Relaxed structures: amorphous Si78P12Y10 oxide

A learned potential made each cell by melting and quenching, and DFT then relaxed it at 0 K.

A cell of the glass, with its volume free (O68P4Si26Y4), relaxed in r2SCAN+rVV10:
102
Lattice="11.3861 0 0 0 11.3861 0 0 0 11.3861" pbc="T T T"
Si 7.486 0.804 0.24
O 9.043 0.285 0.33
O 4.075 7.805 0.269
O 0.101 0.15 0.426
O 10.632 6.485 0.598
O 4.806 4.596 0.801
O 9.832 3.321 1.219
O 8.715 8.225 1.341
O 6.124 8.767 1.698
O 7.112 1.19 1.753
Si 9.758 7.048 1.806
Si 4.668 8.08 1.752
Si 0.334 0.034 2.069
O 0.852 3.778 2.193
Si 4.468 5.109 2.299
Si 7.592 8.78 2.383
O 1.889 11.043 2.36
Si 10.795 3.01 2.488
O 2.849 5.122 2.491
O 4.896 6.647 2.483
O 3.64 9.035 2.534
O 11.225 1.451 2.599
O 8.84 5.961 2.607
O 10.83 10.256 2.735
O 10.86 7.643 2.813
O 7.921 10.316 2.752
Si 7.412 0.387 3.111
O 5.212 4.135 3.344
P 1.787 4.322 3.32
Si 2.564 9.912 3.344
Si 11.174 8.953 3.672
O 10.108 3.5 3.794
O 7.701 7.949 3.766
O 1.385 8.989 3.95
O 6.038 0.445 3.957
O 2.519 3.182 3.998
O 8.565 1.076 4.094
Si 8.264 6.438 4.095
O 1.014 5.219 4.232
O 7.334 3.113 4.547
O 6.894 5.682 4.572
O 3.292 10.603 4.599
Si 6.17 4.268 4.654
O 10.304 8.908 4.993
O 9.356 6.189 5.208
P 8.2 2.049 5.271
Y 10.627 4.494 5.541
Si 5.956 0.305 5.564
Y 3.269 2.904 6.039
O 5.342 4.077 6.011
O 5.984 10.174 5.978
O 4.525 0.882 6.084
O 9.309 2.567 6.095
Si 3.237 11.153 6.113
O 7.193 1.223 6.157
O 2.056 0.793 6.441
O 1.189 3.667 6.534
O 8.207 9.166 6.54
Si 9.816 9.232 6.506
O 3.183 5.386 6.838
O 10.485 10.612 6.898
O 0.515 6.101 7.056
O 5.887 7.804 7.083
Si 6.696 9.171 7.061
O 3.462 9.956 7.177
Si 1.706 5.013 7.278
O 10.202 8.001 7.508
Y 5.285 5.877 7.571
O 9.63 5.24 7.863
Y 0.478 0.344 8.027
Si 10.637 6.569 7.99
O 3.436 2.87 8.235
O 7.72 3.227 8.38
O 6.661 9.959 8.504
O 7.143 5.736 8.687
O 5.986 1.137 8.845
Si 8.341 4.718 8.795
Si 3.129 9.756 8.784
O 1.727 4.573 8.882
O 1.703 10.36 9.059
P 2.337 3.151 9.236
O 3.197 8.142 9.19
O 1.309 2.087 9.335
Si 6.656 2.515 9.377
Si 5.87 10.987 9.446
O 11.123 6.685 9.504
O 4.334 10.521 9.593
O 10.343 11.17 9.614
O 5.553 3.644 9.787
O 4.142 5.818 9.902
O 9.007 4.418 10.269
O 10.337 2.053 10.495
Si 3.247 7.131 10.452
O 3.047 3.454 10.617
Si 4.416 4.363 10.657
O 7.435 2.145 10.754
P 10.319 0.543 10.873
O 0.152 4.405 10.879
Si 0.294 6.03 10.854
O 6.558 11.066 10.935
O 1.831 6.565 11.022
Si 10.148 3.595 11.056

A cell of the glass, with its volume free (O65P4Si26Y2), relaxed in r2SCAN+rVV10:
97
Lattice="11.0856 0 0 0 11.0856 0 0 0 11.0856" pbc="T T T"
O 6.108 6.261 0.011
Si 2.622 10.619 0.147
O 1.781 9.249 0.222
Si 6.442 2.177 0.311
O 0.062 4.937 0.272
Si 0.364 8.544 0.337
Si 5.367 7.64 0.444
O 8.047 10.151 0.717
Si 9.547 10.716 0.951
O 7.823 1.813 1.076
O 5.075 2.311 1.159
O 2.384 4.013 1.156
O 3.979 7.49 1.218
O 10.44 9.413 1.216
O 0.654 7.239 1.285
O 6.476 8.42 1.388
Si 4.008 3.569 1.457
Si 10.786 5.932 1.494
O 3.256 10.806 1.639
O 5.827 10.888 1.611
O 9.243 6.337 1.746
P 6.873 9.885 1.727
O 4.784 4.843 2.136
O 9.686 0.611 2.23
Si 8.826 1.987 2.308
O 9.923 3.197 2.323
O 0.295 5.296 2.879
Y 2.757 7.323 2.949
O 3.487 2.808 2.952
O 6.862 6.178 2.994
O 1.738 9.431 3.082
O 7.565 9.848 3.127
P 3.029 10.212 3.081
Si 8.433 6.372 3.201
Si 10.324 4.21 3.521
Si 5.505 5.403 3.454
O 7.963 2.256 3.624
O 4.066 9.191 3.585
O 3.119 0.374 3.989
O 9.033 5.078 4.003
O 8.769 7.737 4.006
Si 3.935 1.821 4.112
O 4.429 6.411 4.119
O 5.542 1.564 4.245
O 6.02 4.135 4.341
Si 6.694 2.673 4.517
Si 7.804 8.971 4.512
O 10.978 3.524 4.809
O 6.466 8.442 5.134
O 2.191 7.372 5.504
O 3.543 2.293 5.628
O 8.526 9.941 5.601
Y 4.543 8.096 5.739
O 7.31 2.672 5.999
O 0.01 5.824 6.144
Si 10.909 4.213 6.28
Si 1.071 6.987 6.569
O 9.28 1.034 6.795
O 5.338 6.212 6.79
Si 8.537 2.477 7.031
O 9.533 3.747 6.986
O 1.054 3.628 7.118
Si 8.58 10.651 7.055
Si 3.973 2.41 7.166
O 0.312 8.231 7.278
O 4.18 4.055 7.381
O 4.462 9.251 7.621
O 5.277 1.657 7.68
O 7.173 10.978 7.834
P 4.967 5.276 7.858
O 1.751 6.235 7.939
O 2.742 1.945 8.097
O 9.391 9.671 8.073
O 7.768 2.374 8.449
Si 1.406 2.781 8.425
Si 6.592 1.246 8.548
Si 10.826 9.087 8.519
O 6.049 4.858 8.843
O 0.184 1.847 8.896
O 4.007 6.046 8.874
O 0.667 10.377 8.867
P 2.614 6.651 9.11
O 2.764 8.144 9.186
Si 4.151 9.173 9.161
O 1.716 3.763 9.639
Si 0.334 0.554 9.837
O 10.835 8.215 9.931
O 3.653 10.479 10
O 6.235 1.182 10.117
O 5.229 8.444 10.112
O 2.123 6.118 10.436
Si 5.799 4.792 10.533
O 10.046 0.33 10.656
O 1.58 0.737 10.883
O 6.888 3.698 10.945
O 4.337 4.22 10.859
Si 1.617 4.597 10.974

A cell of the glass, with its volume free (O68P4Si26Y4), relaxed in r2SCAN+rVV10:
102
Lattice="10.972 0 0 0 10.972 0 0 0 10.972" pbc="T T T"
O 4.304 0.304 0.047
O 4.832 6.406 0.11
Si 6.424 6.827 0.126
O 9.705 6.81 0.059
O 10.432 0.657 0.152
Si 1.277 3.989 0.34
O 2.636 4.816 0.325
Si 0.987 0.896 0.48
O 4.92 3.842 0.616
O 1.267 7.351 0.626
O 1.455 2.414 0.692
O 8.253 10.17 0.664
O 6.944 2.175 0.787
O 7.159 5.537 0.796
Si 4.085 5.195 0.891
O 6.65 8.159 0.993
Si 10.656 7.437 1.127
O 0.221 4.582 1.381
O 10.491 9.05 1.421
Si 5.739 2.858 1.598
Si 7.181 9.52 1.72
O 1.36 10.87 1.75
Y 3.883 10.014 1.881
O 5.927 10.402 2.107
O 4.615 1.898 2.261
Si 7.323 5.116 2.327
O 9.961 2.473 2.369
Si 10.235 4.074 2.541
O 3.856 5.544 2.45
Si 0.187 9.971 2.549
O 8.843 4.822 2.645
O 6.408 3.836 2.735
O 10.746 6.869 2.654
O 3.7 8.183 2.822
O 10.136 0.02 3.246
O 6.856 6.42 3.158
O 7.9 9.202 3.187
Si 3.534 6.764 3.482
Si 9.521 1.475 3.564
Si 3.997 1.643 3.742
O 3.231 0.222 3.788
O 7.921 1.526 3.756
O 0.834 9.042 3.755
O 2.872 2.821 4.034
O 10.959 4.307 3.958
Si 0.585 7.36 3.962
O 2.027 6.653 4.121
Si 6.237 6.555 4.613
O 5.31 1.693 4.701
O 4.638 6.551 4.672
Si 7.646 9.324 4.787
O 10.24 1.971 4.946
Si 6.863 1.394 5.003
O 10.635 7.07 5.242
Si 10.561 3.544 5.327
O 6.696 8.013 5.267
O 7.021 10.748 5.34
O 6.83 5.342 5.526
Si 2.462 3.092 5.592
O 9.039 9.091 5.566
Y 2.07 10.799 5.825
O 3.362 4.46 5.893
O 9.274 4.208 6.009
O 7.228 2.613 6.067
O 0.984 3.533 6.114
O 2.816 1.728 6.342
Si 7.681 4.18 6.394
Si 9.786 7.866 6.388
O 4.007 9.984 6.363
P 3.868 4.753 7.314
O 8.696 7.098 7.263
O 10.914 8.543 7.306
O 4.591 6.03 7.476
O 5.406 0.776 7.589
O 4.779 3.53 7.574
Y 6.564 7.079 7.615
P 4.807 10.285 7.596
O 0.93 10.804 7.666
O 7.473 4.765 7.857
O 0.04 5.878 8.034
O 5.813 9.256 7.963
O 2.632 4.627 8.219
Si 5.116 2.19 8.405
Si 0.143 9.658 8.444
O 3.667 10.399 8.736
Si 1.327 5.466 8.819
O 3.699 1.872 9.199
O 6.322 2.58 9.309
Y 9.107 5.551 9.284
O 9.728 9.957 9.257
O 2.205 6.777 9.413
O 7.082 6.913 9.642
O 1.014 8.923 9.655
O 8.244 1.028 9.783
P 3.425 0.496 9.858
O 0.696 4.345 9.852
O 1.929 0.417 10.181
O 8.66 3.634 10.216
Si 7.625 2.442 10.282
P 1.988 7.979 10.377
Si 9.131 10.863 10.469
O 3.181 8.71 10.861

A cell of the glass, with its volume free (O68P4Si26Y4), relaxed in r2SCAN+rVV10:
102
Lattice="11.4273 0 0 0 11.4273 0 0 0 11.4273" pbc="T T T"
O 0.258 1.761 0.105
O 0.571 4.4 0.114
Si 9.632 6.056 0.053
O 3.048 9.046 0.17
Si 8.07 3.67 0.287
O 6.627 4.362 0.427
Si 5.552 5.568 0.398
O 6.94 9.156 0.365
O 4.657 2.134 0.738
O 2.054 6.566 0.729
O 4.191 4.793 0.814
O 9.094 4.777 0.879
O 10.903 6.538 0.898
Si 4.872 0.557 1.024
O 11.287 10.746 0.975
O 8.179 2.311 1.126
Si 0.793 5.632 1.126
O 2.306 2.963 1.259
O 5.922 6.863 1.296
Si 11.399 9.138 1.261
O 6.426 0.431 1.444
Si 3.861 3.342 1.463
O 9.808 8.806 1.621
Si 6.416 8.345 1.676
Si 7.389 1.453 2.265
O 3.997 11.396 2.269
O 5.26 9.156 2.378
O 0.866 8.729 2.483
O 0.825 5.114 2.647
O 7.669 8.331 2.757
O 4.227 3.379 3.037
P 9.181 8.506 3.011
O 8.359 0.536 3.127
O 6.63 2.473 3.276
Si 4.504 10.231 3.321
O 6.25 5.188 3.381
Si 5.657 3.682 3.74
O 9.705 7.296 3.697
O 2.697 6.305 3.829
O 9.456 9.752 3.853
O 10.777 0.759 4.089
P 1.531 5.376 4.052
O 3.431 9.482 4.205
Si 9.429 11.382 4.182
Y 1.72 8.295 4.356
O 5.585 10.903 4.378
O 1.771 3.998 4.594
O 2.057 0.389 4.886
O 0.528 6.183 4.901
Y 0.642 2.185 4.994
Si 6.209 5.61 5.007
O 10.155 3.718 5.33
O 5.594 4.067 5.34
O 5.134 6.823 5.32
Y 9.767 5.968 5.508
O 7.64 5.938 5.605
O 8.868 11.309 5.703
O 0.233 9.083 5.802
Si 5.431 10.774 5.985
P 2.563 0.451 6.3
O 4.041 0.042 6.467
O 5.502 9.228 6.471
Si 4.85 7.755 6.606
O 2.368 1.943 6.737
Si 9.724 3.034 6.726
O 6.531 0.217 6.772
O 8.331 2.205 6.783
Si 8.081 0.607 6.896
O 3.246 7.977 7.016
O 10.993 2.095 7.125
O 10.359 7.38 7.13
P 11.17 8.648 7.146
O 1.756 11.114 7.351
O 9.547 4.301 7.75
O 10.314 9.764 7.816
O 5.418 6.918 7.851
O 0.944 8.538 8.129
O 8.615 0.137 8.368
Si 2.539 8.42 8.424
Y 1.138 1.492 8.512
O 7.49 5.537 8.776
Si 8.826 4.717 9.132
Si 6.371 6.652 9.092
O 3.295 9.722 9.085
Si 9.681 10.587 9.056
O 7.104 8.076 9.385
O 2.465 7.366 9.675
O 10.892 0.031 9.771
O 1.988 2.822 9.93
O 9.902 5.634 9.934
O 8.443 3.467 10.124
O 9.047 9.645 10.197
O 5.448 6.149 10.316
Si 3.209 10.325 10.603
O 1.862 11.299 10.623
Si 7.938 8.563 10.673
O 4.478 11.191 11.076
Si 0.346 0.195 11.18
Si 2.03 7.839 11.175
O 0.551 8.574 11.243
Si 1.346 2.991 11.37
O 8.552 7.241 11.38

A cell of the glass, with its volume free (O65P4Si26Y2), relaxed in r2SCAN+rVV10:
97
Lattice="11.3516 0 0 0 11.3516 0 0 0 11.3516" pbc="T T T"
P 1.955 5.222 0.079
O 10.548 4.235 0.741
Si 4.763 4.873 0.7
O 10.661 8.437 0.706
O 7.746 9.831 0.736
O 9.626 0.321 0.805
O 1.784 6.493 0.828
Si 6.662 8.646 0.799
O 5.145 9.22 0.763
O 6.932 2.022 0.922
O 1.791 3.973 1.024
O 0.306 1.881 1.483
Si 0.333 3.497 1.578
O 4.949 3.569 1.646
O 2.538 9.409 1.575
O 4.825 6.135 1.67
Si 10.307 1.146 1.999
Si 4.047 9.464 1.985
Y 0.869 8.147 2.116
Si 6.258 2.775 2.187
O 6.81 7.775 2.166
O 9.352 2.388 2.44
O 4.509 10.854 2.703
Si 5.459 7.116 2.777
O 7.302 3.789 2.952
O 4.386 8.27 3.1
O 0.424 3.857 3.219
O 10.594 0.267 3.278
O 5.895 1.65 3.25
O 0.232 6.371 3.355
Si 8.791 3.44 3.508
Si 5.487 0.18 3.759
O 9.624 4.844 3.756
O 0.173 9.212 3.843
P 11.165 5.095 3.949
O 5.788 6.253 4.12
O 6.807 10.625 4.055
Si 10.802 10.478 4.405
O 8.929 2.731 4.944
O 7.973 7.257 5.035
O 9.307 10.242 5.032
O 4.732 0.475 5.164
P 6.709 6.608 5.335
O 0.225 4.985 5.433
Si 7.79 10.595 5.358
O 0.34 11.231 5.59
O 5.513 3.01 5.886
O 7.669 0.734 6.023
O 6.864 5.237 6.055
Si 4.61 1.683 6.196
O 3.093 2.24 6.242
Si 8.555 2.022 6.321
O 5.744 7.43 6.274
O 7.195 9.649 6.503
Si 6.43 3.909 6.85
Si 0.65 5.249 7.043
Si 0.916 10.681 6.967
O 2.545 10.726 7.111
O 9.844 1.541 7.175
O 7.776 3.099 7.225
O 0.425 9.184 7.22
O 2.07 4.448 7.301
Si 6.253 8.636 7.273
O 0.779 2.328 7.357
O 1.091 6.762 7.375
Si 2.313 2.877 7.497
O 5.052 1.168 7.672
O 4.934 9.399 7.784
O 10.756 4.792 7.906
P 11.024 1.62 8.154
Si 1.111 8.116 8.225
Si 3.472 9.926 8.228
O 0.225 0.177 8.262
O 5.781 4.278 8.304
O 7.16 7.917 8.405
O 2.622 8.607 8.608
O 3.037 2.324 8.861
Si 4.244 1.219 9.082
O 10.671 2.281 9.438
O 7.847 5.527 9.413
O 3.694 11.068 9.382
Si 6.701 4.393 9.641
O 0.32 8.179 9.614
Si 7.795 7.163 9.669
O 7.536 3.035 9.954
Y 10.289 4.522 9.956
O 9.372 7.295 9.977
O 5.3 1.662 10.229
O 1.102 5.059 10.193
O 9.577 9.898 10.154
O 7.723 0.425 10.33
Si 10.376 8.501 10.516
Si 6.862 1.732 10.696
O 6.903 7.612 10.921
O 5.941 4.841 10.959
O 3.47 4.995 11.068
Si 8.701 10.786 11.194

A cell of the glass, with its volume free (O68P4Si26Y4), relaxed in r2SCAN+rVV10:
102
Lattice="11.4899 0 0 0 11.4899 0 0 0 11.4899" pbc="T T T"
O 11.319 3.464 0.011
O 1.85 5.168 0.141
O 3.414 9.125 0.097
Si 0.908 6.482 0.192
Si 1.441 3.592 0.303
Si 7.617 5.42 0.419
Si 8.808 8.359 0.656
O 8.019 6.903 0.829
O 0.871 9.675 0.795
O 8.007 9.581 1.342
O 10.161 8.182 1.478
O 0.958 7.181 1.669
O 1.759 3.103 1.782
O 7.029 4.71 1.754
Si 0.162 8.622 1.825
Y 4.808 8.146 2.03
O 6.412 0.008 2.223
O 4.513 6.087 2.392
Si 7.281 10.144 2.645
O 6.978 2.505 2.779
P 7.115 4.012 3.118
Si 6.091 1.202 3.248
O 3.215 8.9 3.203
O 0.094 9.358 3.236
O 6.283 9.066 3.256
Si 1.755 3.353 3.399
O 4.533 1.536 3.463
Si 4.381 5.2 3.691
O 8.436 10.692 3.69
O 3.136 4.177 3.762
O 8.382 4.344 3.833
O 5.831 4.357 3.897
O 1.986 1.823 3.996
O 0.432 4.033 3.968
Si 3.339 1.135 4.492
O 11.333 7.061 4.531
O 6.647 0.794 4.721
Si 0.125 8.625 4.672
Si 3.01 9.452 4.662
Y 10.344 5.251 4.826
O 3.385 11.039 4.765
Si 8.09 0.075 4.988
O 4.394 6.115 5.035
O 1.559 9.129 5.271
O 9.166 1.237 5.372
O 10.566 9.26 5.741
O 4.022 8.644 5.779
O 3.56 1.82 5.986
O 8.852 6.346 6.149
Si 3.73 7.045 6.135
O 2.136 6.735 6.208
O 7.837 10.657 6.304
Si 9.167 1.968 6.824
O 7.898 2.962 6.947
O 10.46 2.953 6.898
O 5.264 3.297 6.858
O 0.058 5.279 7.018
O 6.732 5.372 6.957
O 6.966 7.888 7.108
P 4.504 1.978 7.18
P 7.773 6.584 7.179
Si 10.982 9.256 7.305
Y 5.281 10.121 7.326
O 5.467 0.868 7.394
Si 1.08 6.527 7.41
Si 6.682 3.854 7.462
O 4.288 6.731 7.626
O 0.544 10.43 7.576
O 3.232 10.729 7.633
O 0.167 7.816 7.731
Si 8.474 10.771 7.824
O 9.114 0.792 7.944
Si 11.275 3.922 7.914
O 9.597 9.62 8.074
O 1.229 3.343 8.279
O 3.646 2.292 8.423
Si 1.86 10.859 8.405
O 8.236 6.465 8.63
O 2.006 5.975 8.652
O 7.202 10.407 8.707
O 1.515 0.874 8.91
Si 3.599 6.125 8.963
Si 2.146 2.307 9.112
O 6.589 3.687 9.082
O 10.372 4.253 9.2
O 4.977 9.101 9.161
O 4.393 4.748 9.366
Y 7.296 8.33 9.479
O 1.833 10.016 9.778
P 5.602 4.181 10.207
O 3.863 7.03 10.236
Si 4.529 8.475 10.547
O 8.996 8.661 10.617
O 2.237 2.751 10.652
O 1.346 7.671 10.685
Si 10.338 4.553 10.799
O 6.377 5.434 10.809
Si 1.827 9.163 11.096
O 5.255 3.174 11.19
O 10.922 6.012 11.179
O 8.814 4.501 11.334
O 5.843 8.291 11.437
